Relaxed structures from a DFT study of Co(tmeda)Cl2 adsorbed on Co/Si-terminated CoSi(100) precovered with 16.6 Si per nm²

They can include metastable forms and reference structures, such as a clean host or a free molecule. Learned potentials proposed many of the starting structures, and made any amorphous part.

A slab (C6Cl2Co65H16N2Si90), relaxed in rev-vdW-DF2 with the first 64 atoms held:
181
Lattice="12.4992 0 0 0 12.4992 0 0 0 30" pbc="T T F"
Co 0 2.219 6
Co 6.25 2.219 6
Co 3.125 5.344 6
Co 9.374 5.344 6
Co 0 8.469 6
Co 6.25 8.469 6
Co 3.125 11.594 6
Co 9.374 11.594 6
Si 0.983 0 6.055
Si 7.232 0 6.055
Si 4.107 3.125 6.055
Si 10.357 3.125 6.055
Si 0.983 6.25 6.055
Si 7.232 6.25 6.055
Si 4.107 9.374 6.055
Si 10.357 9.374 6.055
Si 4.687 0.58 6.874
Si 10.937 0.58 6.874
Co 2.468 1.562 6.929
Co 8.718 1.562 6.929
Si 1.562 3.704 6.874
Si 7.812 3.704 6.874
Co 5.593 4.687 6.929
Co 11.842 4.687 6.929
Si 4.687 6.829 6.874
Si 10.937 6.829 6.874
Co 2.468 7.812 6.929
Co 8.718 7.812 6.929
Si 1.562 9.954 6.874
Si 7.812 9.954 6.874
Co 5.593 10.937 6.929
Co 11.842 10.937 6.929
Co 4.687 2.468 8.21
Co 10.937 2.468 8.21
Co 1.562 5.593 8.21
Co 7.812 5.593 8.21
Co 4.687 8.718 8.21
Co 10.937 8.718 8.21
Co 1.562 11.842 8.21
Co 7.812 11.842 8.21
Si 0.58 1.562 8.264
Si 6.829 1.562 8.264
Si 3.704 4.687 8.264
Si 9.954 4.687 8.264
Si 0.58 7.812 8.264
Si 6.829 7.812 8.264
Si 3.704 10.937 8.264
Si 9.954 10.937 8.264
Co 5.344 0 9.139
Co 11.594 0 9.139
Si 3.125 0.983 9.084
Si 9.374 0.983 9.084
Co 2.219 3.125 9.139
Co 8.469 3.125 9.139
Si 0 4.107 9.084
Si 6.25 4.107 9.084
Co 5.344 6.25 9.139
Co 11.594 6.25 9.139
Si 3.125 7.232 9.084
Si 9.374 7.232 9.084
Co 2.219 9.374 9.139
Co 8.469 9.374 9.139
Si 0 10.357 9.084
Si 6.25 10.357 9.084
Co 0.004 2.199 10.442
Co 6.255 2.215 10.439
Co 3.129 5.327 10.432
Co 9.372 5.325 10.427
Co 0.01 8.468 10.412
Co 6.252 8.467 10.43
Si 10.36 9.386 10.45
Co 3.133 11.597 10.441
Co 9.367 11.59 10.429
Si 0.988 -0.001 10.496
Si 7.236 0.009 10.485
Si 4.11 3.122 10.494
Si 10.368 3.114 10.487
Si 0.99 6.257 10.46
Si 7.23 6.251 10.482
Si 4.118 9.385 10.473
Si 4.708 0.585 11.291
Si 10.95 0.582 11.28
Si 1.56 3.699 11.293
Si 7.824 3.697 11.305
Co 11.861 4.682 11.329
Si 4.702 6.848 11.278
Si 10.933 6.803 11.273
Co 2.489 7.823 11.313
Co 8.689 7.814 11.349
Si 1.58 9.957 11.286
Si 7.815 9.951 11.295
Co 11.874 10.925 11.348
Co 5.615 10.958 11.35
Co 2.481 1.563 11.387
Co 8.741 1.57 11.365
Co 5.595 4.687 11.37
Co 1.552 5.613 12.625
Co 10.973 8.675 12.55
Si 6.87 1.563 12.734
Co 4.723 2.384 12.7
Co 10.982 2.462 12.706
Si 3.689 4.66 12.741
Si 9.986 4.664 12.708
Co 7.834 5.543 12.678
Si 0.593 7.851 12.677
Co 4.702 8.758 12.656
Si 9.942 10.912 12.681
Si 3.751 10.972 12.691
Co 1.595 11.778 12.714
Co 7.814 11.826 12.669
Si 0.597 1.496 12.784
Si 6.824 7.802 12.8
Si 3.171 7.12 13.402
Si 9.359 7.125 13.437
Si 3.118 0.882 13.533
Si 9.416 0.874 13.485
Si 0.034 4.048 13.496
Si 6.235 4.052 13.494
Co 5.303 6.221 13.533
Si 12.48 10.241 13.541
Si 6.299 10.255 13.499
Co 11.545 12.399 13.497
Co 2.195 3.082 13.574
Co 11.539 6.253 13.594
Co 2.204 9.337 13.588
Co 8.522 9.315 13.627
Co 8.495 3.094 13.653
Co 5.376 0.013 13.838
Si 1.049 6.239 14.816
Si 10.586 8.827 14.767
Si 4.139 9.402 14.877
Si 8.16 5.359 15.043
Si 2.133 11.204 15.008
Si 7.561 12.345 14.97
Si 5.144 2.195 15.072
Si 10.673 2.974 15.051
Si 3.602 3.974 15.274
Si 12.094 1.09 15.352
Si 10.479 5.326 15.508
Si 6.475 6.919 15.46
Si 1.898 1.732 15.624
Si 11.276 11.345 15.573
Si 7.137 3.314 15.727
Si 1.24 3.999 15.73
Si 4.288 6.232 15.741
Si 7.211 9.159 15.674
Si 9.032 10.558 15.678
Si 2.518 7.902 15.797
Si 8.766 1.712 15.853
Si 5.598 10.976 15.9
Si 3.837 0.203 15.959
Si 11.68 7.232 16.12
Si 0.61 10.486 16.712
Si 0.89 8.209 17.49
H 12.164 0.564 18.389
Cl 3.056 10.186 18.444
H 2.012 0.539 18.683
Cl 11.094 9.659 18.835
Co 0.836 10.034 18.835
C 11.999 0.22 19.419
H 11.09 12.109 19.444
C 1.86 0.272 19.738
N 0.662 11.91 19.852
H 11.885 1.102 20.077
H 2.758 12.248 20.078
H 1.712 1.196 20.329
H 2.117 7.356 20.324
H 3.209 8.746 20.532
H 12.273 7.573 20.721
C 2.319 8.248 20.932
N 1.157 9.155 20.852
C 0.461 11.49 21.263
C 12.484 8.428 21.375
H 11.595 9.066 21.377
H 11.919 11.149 21.355
H 2.455 10.68 21.457
C 1.416 10.374 21.649
H 0.592 12.357 21.941
H 2.496 7.939 21.98
H 0.191 8.066 22.401
H 1.328 10.16 22.733

A slab (C6Cl2Co65H16N2Si90), relaxed in rev-vdW-DF2 with the first 64 atoms held:
181
Lattice="12.4992 0 0 0 12.4992 0 0 0 30" pbc="T T F"
Co 0 2.219 6
Co 6.25 2.219 6
Co 3.125 5.344 6
Co 9.374 5.344 6
Co 0 8.469 6
Co 6.25 8.469 6
Co 3.125 11.594 6
Co 9.374 11.594 6
Si 0.983 0 6.055
Si 7.232 0 6.055
Si 4.107 3.125 6.055
Si 10.357 3.125 6.055
Si 0.983 6.25 6.055
Si 7.232 6.25 6.055
Si 4.107 9.374 6.055
Si 10.357 9.374 6.055
Si 4.687 0.58 6.874
Si 10.937 0.58 6.874
Co 2.468 1.562 6.929
Co 8.718 1.562 6.929
Si 1.562 3.704 6.874
Si 7.812 3.704 6.874
Co 5.593 4.687 6.929
Co 11.842 4.687 6.929
Si 4.687 6.829 6.874
Si 10.937 6.829 6.874
Co 2.468 7.812 6.929
Co 8.718 7.812 6.929
Si 1.562 9.954 6.874
Si 7.812 9.954 6.874
Co 5.593 10.937 6.929
Co 11.842 10.937 6.929
Co 4.687 2.468 8.21
Co 10.937 2.468 8.21
Co 1.562 5.593 8.21
Co 7.812 5.593 8.21
Co 4.687 8.718 8.21
Co 10.937 8.718 8.21
Co 1.562 11.842 8.21
Co 7.812 11.842 8.21
Si 0.58 1.562 8.264
Si 6.829 1.562 8.264
Si 3.704 4.687 8.264
Si 9.954 4.687 8.264
Si 0.58 7.812 8.264
Si 6.829 7.812 8.264
Si 3.704 10.937 8.264
Si 9.954 10.937 8.264
Co 5.344 0 9.139
Co 11.594 0 9.139
Si 3.125 0.983 9.084
Si 9.374 0.983 9.084
Co 2.219 3.125 9.139
Co 8.469 3.125 9.139
Si 0 4.107 9.084
Si 6.25 4.107 9.084
Co 5.344 6.25 9.139
Co 11.594 6.25 9.139
Si 3.125 7.232 9.084
Si 9.374 7.232 9.084
Co 2.219 9.374 9.139
Co 8.469 9.374 9.139
Si 0 10.357 9.084
Si 6.25 10.357 9.084
Co 0.002 2.208 10.426
Co 6.249 2.211 10.438
Co 3.129 5.344 10.441
Co 9.36 5.33 10.419
Co 0.013 8.465 10.417
Co 6.242 8.46 10.443
Co 3.142 11.594 10.428
Co 9.366 11.578 10.425
Si 0.996 0.003 10.476
Si 4.11 3.128 10.497
Si 10.363 3.115 10.465
Si 0.998 6.268 10.496
Si 7.218 6.257 10.484
Si 4.111 9.362 10.499
Si 10.36 9.372 10.462
Si 7.233 12.494 10.485
Si 4.709 0.583 11.309
Si 10.945 0.571 11.268
Co 8.729 1.545 11.344
Co 2.493 1.553 11.344
Si 1.561 3.725 11.266
Si 7.822 3.676 11.293
Co 11.861 4.69 11.3
Si 4.68 6.828 11.341
Si 10.934 6.814 11.267
Co 8.707 7.813 11.347
Si 7.815 9.936 11.301
Si 1.577 9.96 11.285
Co 11.858 10.931 11.316
Co 5.594 4.691 11.361
Co 2.486 7.818 11.38
Co 5.615 10.939 11.365
Co 10.948 2.445 12.635
Co 10.979 8.674 12.607
Si 0.59 1.497 12.749
Co 4.74 2.431 12.701
Si 9.966 4.634 12.672
Co 7.82 5.532 12.653
Co 1.573 5.638 12.697
Si 0.609 7.832 12.747
Co 4.677 8.709 12.716
Si 9.959 10.908 12.71
Si 3.747 10.97 12.677
Co 1.619 11.836 12.662
Co 7.822 11.798 12.668
Si 6.87 1.534 12.753
Si 3.695 4.686 12.801
Si 6.816 7.775 12.813
Co 2.123 3.095 13.436
Si 0.01 4.012 13.42
Si 9.343 7.078 13.43
Si 9.436 0.853 13.465
Si 3.128 0.984 13.513
Si 6.282 4.023 13.46
Co 11.551 6.18 13.523
Si 6.275 10.226 13.517
Si 12.463 10.293 13.452
Co 11.576 12.417 13.502
Co 8.506 3.038 13.592
Co 5.355 6.146 13.617
Co 8.521 9.293 13.601
Co 2.135 9.434 13.556
Si 3.14 7.181 13.694
Co 5.374 12.458 13.746
Si 10.561 8.599 14.844
Si 4.063 9.323 14.945
Si 2.366 11.322 14.935
Si 10.784 2.836 15.028
Si 0.831 6.22 14.978
Si 7.651 12.249 14.98
Si 5.039 2.617 15.11
Si 8.142 5.423 15.052
Si 2.161 4.325 15.342
Si 12.34 1.085 15.384
Si 10.519 5.184 15.371
Si 4.428 4.983 15.512
Si 2.06 1.984 15.609
Si 7.284 9.113 15.646
Si 11.469 11.412 15.645
Si 7.253 3.292 15.674
Si 6.365 6.898 15.673
Si 0.778 9.822 15.739
Si 9.188 10.472 15.675
Si 4.008 0.39 15.814
Si 8.838 1.668 15.818
Si 5.625 10.986 15.849
Si 3.453 7.418 16.242
Si 11.162 7.05 16.598
Si 1.155 7.788 16.844
Si 5.043 6.174 17.505
Cl 0.404 5.197 18.263
Co 12.205 7.342 18.482
Cl 11.537 9.483 18.471
H 9.345 5.63 18.655
H 9.053 7.932 19.155
H 10.711 4.703 19.336
C 9.966 5.477 19.55
H 2.453 8.924 19.47
H 2.674 6.573 19.705
N 10.64 6.749 19.898
H 0.984 9.775 20.025
C 9.575 7.757 20.105
C 1.679 8.959 20.25
N 0.956 7.669 20.269
H 9.311 5.154 20.381
H 9.994 8.712 20.433
C 1.958 6.614 20.536
H 1.486 5.631 20.615
H 8.854 7.383 20.855
H 11.939 5.598 21.07
C 11.422 6.565 21.147
H 2.169 9.137 21.225
C 12.428 7.687 21.337
H 11.924 8.664 21.294
H 2.5 6.847 21.472
H 10.74 6.512 22.019
H 0.408 7.601 22.333

A slab (C6Cl2Co65H16N2Si90), relaxed in rev-vdW-DF2 with the first 64 atoms held:
181
Lattice="12.4992 0 0 0 12.4992 0 0 0 30" pbc="T T F"
Co 0 2.219 6
Co 6.25 2.219 6
Co 3.125 5.344 6
Co 9.374 5.344 6
Co 0 8.469 6
Co 6.25 8.469 6
Co 3.125 11.594 6
Co 9.374 11.594 6
Si 0.983 0 6.055
Si 7.232 0 6.055
Si 4.107 3.125 6.055
Si 10.357 3.125 6.055
Si 0.983 6.25 6.055
Si 7.232 6.25 6.055
Si 4.107 9.374 6.055
Si 10.357 9.374 6.055
Si 4.687 0.58 6.874
Si 10.937 0.58 6.874
Co 2.468 1.562 6.929
Co 8.718 1.562 6.929
Si 1.562 3.704 6.874
Si 7.812 3.704 6.874
Co 5.593 4.687 6.929
Co 11.842 4.687 6.929
Si 4.687 6.829 6.874
Si 10.937 6.829 6.874
Co 2.468 7.812 6.929
Co 8.718 7.812 6.929
Si 1.562 9.954 6.874
Si 7.812 9.954 6.874
Co 5.593 10.937 6.929
Co 11.842 10.937 6.929
Co 4.687 2.468 8.21
Co 10.937 2.468 8.21
Co 1.562 5.593 8.21
Co 7.812 5.593 8.21
Co 4.687 8.718 8.21
Co 10.937 8.718 8.21
Co 1.562 11.842 8.21
Co 7.812 11.842 8.21
Si 0.58 1.562 8.264
Si 6.829 1.562 8.264
Si 3.704 4.687 8.264
Si 9.954 4.687 8.264
Si 0.58 7.812 8.264
Si 6.829 7.812 8.264
Si 3.704 10.937 8.264
Si 9.954 10.937 8.264
Co 5.344 0 9.139
Co 11.594 0 9.139
Si 3.125 0.983 9.084
Si 9.374 0.983 9.084
Co 2.219 3.125 9.139
Co 8.469 3.125 9.139
Si 0 4.107 9.084
Si 6.25 4.107 9.084
Co 5.344 6.25 9.139
Co 11.594 6.25 9.139
Si 3.125 7.232 9.084
Si 9.374 7.232 9.084
Co 2.219 9.374 9.139
Co 8.469 9.374 9.139
Si 0 10.357 9.084
Si 6.25 10.357 9.084
Co 0.001 2.207 10.435
Co 6.258 2.21 10.438
Co 3.128 5.34 10.436
Co 9.377 5.327 10.421
Co 0.012 8.472 10.412
Co 6.248 8.459 10.441
Co 3.142 11.596 10.435
Co 9.361 11.587 10.434
Si 0.99 0.013 10.476
Si 7.233 0.001 10.491
Si 4.11 3.129 10.49
Si 10.369 3.111 10.477
Si 0.993 6.268 10.473
Si 7.229 6.251 10.48
Si 4.117 9.373 10.484
Si 10.356 9.381 10.456
Si 4.709 0.585 11.283
Si 10.946 0.584 11.282
Si 1.561 3.712 11.283
Si 7.822 3.689 11.292
Co 11.87 4.68 11.321
Si 4.692 6.838 11.309
Si 10.947 6.81 11.267
Si 7.812 9.949 11.302
Si 1.573 9.974 11.279
Co 11.849 10.937 11.321
Co 2.482 1.571 11.359
Co 8.739 1.564 11.366
Co 5.591 4.686 11.371
Co 2.482 7.831 11.353
Co 8.699 7.817 11.355
Co 5.611 10.946 11.371
Co 1.543 5.625 12.644
Co 10.978 8.677 12.588
Si 6.87 1.547 12.741
Co 4.732 2.395 12.677
Co 10.97 2.458 12.703
Si 9.995 4.638 12.684
Si 3.677 4.717 12.727
Co 7.849 5.53 12.652
Si 0.602 7.859 12.701
Co 4.679 8.718 12.694
Si 9.938 10.905 12.712
Si 3.748 10.972 12.681
Co 1.609 11.849 12.658
Co 7.796 11.811 12.689
Si 0.589 1.508 12.775
Si 6.806 7.78 12.799
Si 9.373 7.085 13.407
Si 3.122 0.945 13.506
Si 9.415 0.861 13.481
Co 2.199 3.102 13.523
Si 0.045 4.028 13.496
Si 6.263 4.039 13.483
Co 11.604 6.209 13.536
Si 3.121 7.161 13.534
Si 6.284 10.216 13.53
Si 12.45 10.286 13.454
Co 11.555 12.399 13.503
Co 8.475 3.088 13.64
Co 5.303 6.179 13.608
Co 8.512 9.297 13.619
Co 2.13 9.449 13.567
Co 5.372 0.018 13.879
Si 10.586 8.554 14.826
Si 1.027 6.33 14.924
Si 4.068 9.255 14.908
Si 2.357 11.353 14.907
Si 5.239 2.096 15.046
Si 8.332 5.277 14.98
Si 7.635 12.267 15.01
Si 10.731 2.797 15.078
Si 3.715 3.885 15.146
Si 6.671 6.894 15.345
Si 12.225 1.026 15.408
Si 10.641 5.147 15.39
Si 1.961 1.796 15.631
Si 9.197 10.475 15.601
Si 1.399 4.089 15.721
Si 11.444 11.358 15.656
Si 8.707 1.748 15.806
Si 7.1 3.387 15.799
Si 7.3 9.155 15.761
Si 0.8 9.876 15.767
Si 5.596 10.885 15.862
Si 3.251 7.323 16.028
Si 3.913 0.236 16.075
Si 4.894 5.646 16.218
Si 11.402 7.024 16.485
Si 1.194 7.946 17.013
H 9.623 5.214 18.3
Cl 0.739 5.277 18.407
Co 12.213 7.312 18.514
Cl 11.283 9.356 18.453
H 8.954 7.451 18.736
H 10.995 4.473 19.17
C 10.129 5.136 19.273
N 10.567 6.484 19.704
C 9.354 7.332 19.752
H 2.064 9.218 19.886
H 9.416 4.716 20.007
H 9.586 8.33 20.134
H 2.555 6.9 20.157
H 0.44 9.858 20.246
H 8.592 6.851 20.392
N 0.658 7.763 20.48
C 1.2 9.136 20.56
H 1.388 5.807 20.908
C 1.738 6.842 20.887
H 11.825 5.499 21.057
C 11.18 6.389 21.053
H 11.376 8.532 21.264
C 11.992 7.63 21.385
H 1.531 9.358 21.592
H 10.394 6.233 21.818
H 2.117 7.128 21.887
H 12.325 7.591 22.442

A slab (C6Cl2Co65H16N2Si90), relaxed in rev-vdW-DF2 with the first 64 atoms held:
181
Lattice="12.4992 0 0 0 12.4992 0 0 0 30" pbc="T T F"
Co 0 2.219 6
Co 6.25 2.219 6
Co 3.125 5.344 6
Co 9.374 5.344 6
Co 0 8.469 6
Co 6.25 8.469 6
Co 3.125 11.594 6
Co 9.374 11.594 6
Si 0.983 0 6.055
Si 7.232 0 6.055
Si 4.107 3.125 6.055
Si 10.357 3.125 6.055
Si 0.983 6.25 6.055
Si 7.232 6.25 6.055
Si 4.107 9.374 6.055
Si 10.357 9.374 6.055
Si 4.687 0.58 6.874
Si 10.937 0.58 6.874
Co 2.468 1.562 6.929
Co 8.718 1.562 6.929
Si 1.562 3.704 6.874
Si 7.812 3.704 6.874
Co 5.593 4.687 6.929
Co 11.842 4.687 6.929
Si 4.687 6.829 6.874
Si 10.937 6.829 6.874
Co 2.468 7.812 6.929
Co 8.718 7.812 6.929
Si 1.562 9.954 6.874
Si 7.812 9.954 6.874
Co 5.593 10.937 6.929
Co 11.842 10.937 6.929
Co 4.687 2.468 8.21
Co 10.937 2.468 8.21
Co 1.562 5.593 8.21
Co 7.812 5.593 8.21
Co 4.687 8.718 8.21
Co 10.937 8.718 8.21
Co 1.562 11.842 8.21
Co 7.812 11.842 8.21
Si 0.58 1.562 8.264
Si 6.829 1.562 8.264
Si 3.704 4.687 8.264
Si 9.954 4.687 8.264
Si 0.58 7.812 8.264
Si 6.829 7.812 8.264
Si 3.704 10.937 8.264
Si 9.954 10.937 8.264
Co 5.344 0 9.139
Co 11.594 0 9.139
Si 3.125 0.983 9.084
Si 9.374 0.983 9.084
Co 2.219 3.125 9.139
Co 8.469 3.125 9.139
Si 0 4.107 9.084
Si 6.25 4.107 9.084
Co 5.344 6.25 9.139
Co 11.594 6.25 9.139
Si 3.125 7.232 9.084
Si 9.374 7.232 9.084
Co 2.219 9.374 9.139
Co 8.469 9.374 9.139
Si 0 10.357 9.084
Si 6.25 10.357 9.084
Co 0 2.207 10.437
Co 6.244 2.203 10.447
Co 3.122 5.33 10.432
Co 9.386 5.329 10.428
Co 0.016 8.468 10.414
Co 6.253 8.466 10.43
Si 10.362 9.388 10.445
Co 3.141 11.6 10.439
Co 9.367 11.593 10.432
Si 0.991 0.012 10.482
Si 7.232 0.003 10.486
Si 4.105 3.119 10.502
Si 10.365 3.115 10.482
Si 0.992 6.261 10.479
Si 7.234 6.252 10.472
Si 4.116 9.379 10.477
Si 4.7 0.594 11.304
Si 10.951 0.586 11.284
Si 1.559 3.71 11.288
Si 7.818 3.689 11.289
Co 11.862 4.689 11.34
Si 4.69 6.841 11.28
Si 10.953 6.804 11.279
Co 2.483 7.829 11.34
Co 8.707 7.82 11.344
Si 1.576 9.968 11.281
Si 7.817 9.952 11.289
Co 11.856 10.937 11.33
Co 2.484 1.565 11.376
Co 8.734 1.567 11.371
Co 5.593 4.68 11.354
Co 5.608 10.95 11.364
Co 7.854 5.533 12.636
Co 10.975 8.675 12.559
Si 6.853 1.546 12.728
Co 10.951 2.449 12.706
Si 10.001 4.648 12.715
Si 3.688 4.701 12.734
Co 1.553 5.615 12.655
Si 0.604 7.844 12.707
Co 4.686 8.715 12.674
Si 9.945 10.917 12.702
Si 3.747 10.954 12.684
Co 1.604 11.828 12.671
Co 7.812 11.804 12.671
Si 0.581 1.499 12.781
Co 4.713 2.416 12.754
Si 6.827 7.797 12.766
Si 9.37 7.106 13.414
Si 3.103 0.924 13.543
Si 9.408 0.858 13.482
Co 2.18 3.094 13.529
Si 0.016 4.019 13.478
Si 6.248 4.059 13.484
Co 5.328 6.218 13.516
Si 3.153 7.15 13.486
Si 6.282 10.207 13.492
Si 12.455 10.269 13.468
Co 11.562 12.393 13.528
Co 8.435 3.097 13.635
Co 8.505 9.301 13.622
Co 2.161 9.419 13.574
Co 11.62 6.247 13.68
Co 5.391 12.462 13.835
Si 10.575 8.716 14.764
Si 4.032 9.147 14.937
Si 2.317 11.326 14.917
Si 8.328 5.259 14.953
Si 1.231 6.358 14.958
Si 7.62 12.242 14.984
Si 5.343 1.918 15.107
Si 10.759 2.692 15.082
Si 3.7 3.572 15.14
Si 12.341 1.02 15.426
Si 10.592 5.012 15.438
Si 6.635 6.809 15.368
Si 1.215 4.046 15.627
Si 4.665 5.633 15.706
Si 7.316 9.081 15.71
Si 9.161 10.491 15.671
Si 11.421 11.402 15.71
Si 8.703 1.72 15.782
Si 2.072 1.797 15.778
Si 7.099 3.367 15.804
Si 0.732 9.872 15.793
Si 5.593 10.767 15.82
Si 3.975 0.083 16.085
Si 11.377 7.016 16.165
Si 3.254 7.356 16.359
Si 0.866 7.869 16.993
H 5.785 7.809 18.155
Cl 2.822 9.864 18.216
Cl 2.027 5.416 18.42
Co 2.483 7.633 18.432
H 5.054 5.636 18.711
H 5.127 9.254 18.977
C 5.443 8.215 19.118
N 4.307 7.399 19.605
C 4.792 6.005 19.712
H 6.284 8.168 19.836
H 11.985 7.451 19.859
H 0.4 9.646 20.018
H 4.017 5.348 20.117
H 0.461 6.021 20.284
H 5.689 5.975 20.358
N 1.478 7.875 20.407
C 0.251 7.064 20.546
C 1.126 9.267 20.749
H 2.003 9.919 20.706
C 3.89 7.898 20.94
H 3.872 8.997 20.888
H 2.51 6.267 21.262
C 2.522 7.365 21.325
H 12.365 7.127 21.582
H 4.64 7.611 21.703
H 0.682 9.305 21.762
H 2.286 7.643 22.372

A slab (Co64Si90), relaxed in rev-vdW-DF2 with the first 64 atoms held:
154
Lattice="12.4992 0 0 0 12.4992 0 0 0 30" pbc="T T F"
Co 0 2.219 6
Co 6.25 2.219 6
Co 3.125 5.344 6
Co 9.374 5.344 6
Co 0 8.469 6
Co 6.25 8.469 6
Co 3.125 11.594 6
Co 9.374 11.594 6
Si 0.983 0 6.055
Si 7.232 0 6.055
Si 4.107 3.125 6.055
Si 10.357 3.125 6.055
Si 0.983 6.25 6.055
Si 7.232 6.25 6.055
Si 4.107 9.374 6.055
Si 10.357 9.374 6.055
Si 4.687 0.58 6.874
Si 10.937 0.58 6.874
Co 2.468 1.562 6.929
Co 8.718 1.562 6.929
Si 1.562 3.704 6.874
Si 7.812 3.704 6.874
Co 5.593 4.687 6.929
Co 11.842 4.687 6.929
Si 4.687 6.829 6.874
Si 10.937 6.829 6.874
Co 2.468 7.812 6.929
Co 8.718 7.812 6.929
Si 1.562 9.954 6.874
Si 7.812 9.954 6.874
Co 5.593 10.937 6.929
Co 11.842 10.937 6.929
Co 4.687 2.468 8.21
Co 10.937 2.468 8.21
Co 1.562 5.593 8.21
Co 7.812 5.593 8.21
Co 4.687 8.718 8.21
Co 10.937 8.718 8.21
Co 1.562 11.842 8.21
Co 7.812 11.842 8.21
Si 0.58 1.562 8.264
Si 6.829 1.562 8.264
Si 3.704 4.687 8.264
Si 9.954 4.687 8.264
Si 0.58 7.812 8.264
Si 6.829 7.812 8.264
Si 3.704 10.937 8.264
Si 9.954 10.937 8.264
Co 5.344 0 9.139
Co 11.594 0 9.139
Si 3.125 0.983 9.084
Si 9.374 0.983 9.084
Co 2.219 3.125 9.139
Co 8.469 3.125 9.139
Si 0 4.107 9.084
Si 6.25 4.107 9.084
Co 5.344 6.25 9.139
Co 11.594 6.25 9.139
Si 3.125 7.232 9.084
Si 9.374 7.232 9.084
Co 2.219 9.374 9.139
Co 8.469 9.374 9.139
Si 0 10.357 9.084
Si 6.25 10.357 9.084
Co 0.003 2.201 10.437
Co 6.257 2.212 10.44
Co 3.135 5.327 10.424
Co 9.371 5.332 10.432
Co 0 8.472 10.414
Co 6.255 8.462 10.434
Co 3.133 11.595 10.44
Co 9.375 11.591 10.436
Si 0.986 -0.001 10.492
Si 7.24 0.006 10.486
Si 4.114 3.119 10.491
Si 10.366 3.121 10.484
Si 0.989 6.258 10.451
Si 7.233 6.251 10.483
Si 4.12 9.383 10.471
Si 10.358 9.394 10.459
Si 4.708 0.583 11.286
Si 10.956 0.584 11.287
Si 1.558 3.694 11.282
Si 7.827 3.693 11.307
Co 11.855 4.696 11.33
Si 4.703 6.843 11.277
Si 10.933 6.821 11.284
Co 2.485 7.818 11.306
Si 1.577 9.957 11.283
Si 7.816 9.951 11.295
Co 5.616 10.956 11.35
Co 2.48 1.56 11.382
Co 8.743 1.565 11.367
Co 5.601 4.686 11.372
Co 8.696 7.818 11.355
Co 11.87 10.933 11.363
Co 1.56 5.603 12.594
Co 10.961 8.703 12.588
Si 6.869 1.546 12.736
Co 4.724 2.372 12.701
Co 10.977 2.474 12.687
Si 3.686 4.662 12.708
Si 9.984 4.675 12.711
Co 7.829 5.541 12.689
Si 0.583 7.862 12.664
Co 4.703 8.749 12.656
Si 9.956 10.92 12.717
Si 3.748 10.97 12.682
Co 1.589 11.784 12.706
Co 7.818 11.816 12.676
Si 0.59 1.497 12.779
Si 6.814 7.785 12.803
Si 3.168 7.12 13.395
Si 9.35 7.128 13.443
Si 3.112 0.889 13.532
Si 9.424 0.87 13.486
Si 6.237 4.038 13.495
Si 0.03 4.057 13.475
Co 2.221 9.323 13.545
Si 6.292 10.246 13.496
Co 11.558 12.407 13.537
Co 2.201 3.09 13.563
Co 8.493 3.078 13.636
Co 5.282 6.202 13.556
Co 11.546 6.288 13.626
Co 8.5 9.306 13.626
Si 12.482 10.247 13.581
Co 5.362 -0.001 13.875
Si 1.086 6.253 14.763
Si 10.557 8.803 14.819
Si 4.098 9.394 14.88
Si 10.669 2.96 15.019
Si 2.127 11.233 14.954
Si 7.569 12.308 14.973
Si 5.195 2.167 15.077
Si 8.146 5.355 15.053
Si 3.641 3.943 15.21
Si 12.185 1.198 15.378
Si 10.467 5.274 15.504
Si 6.457 6.909 15.477
Si 1.984 1.796 15.661
Si 7.183 3.283 15.725
Si 1.205 4.029 15.679
Si 7.195 9.151 15.668
Si 9.055 10.505 15.694
Si 4.284 6.189 15.795
Si 2.529 7.857 15.832
Si 11.147 11.667 15.774
Si 8.802 1.667 15.856
Si 5.585 10.954 15.894
Si 3.838 0.196 15.975
Si 11.666 7.159 16.098
Si 0.367 10.128 16.106
Si 0.821 8.282 17.521
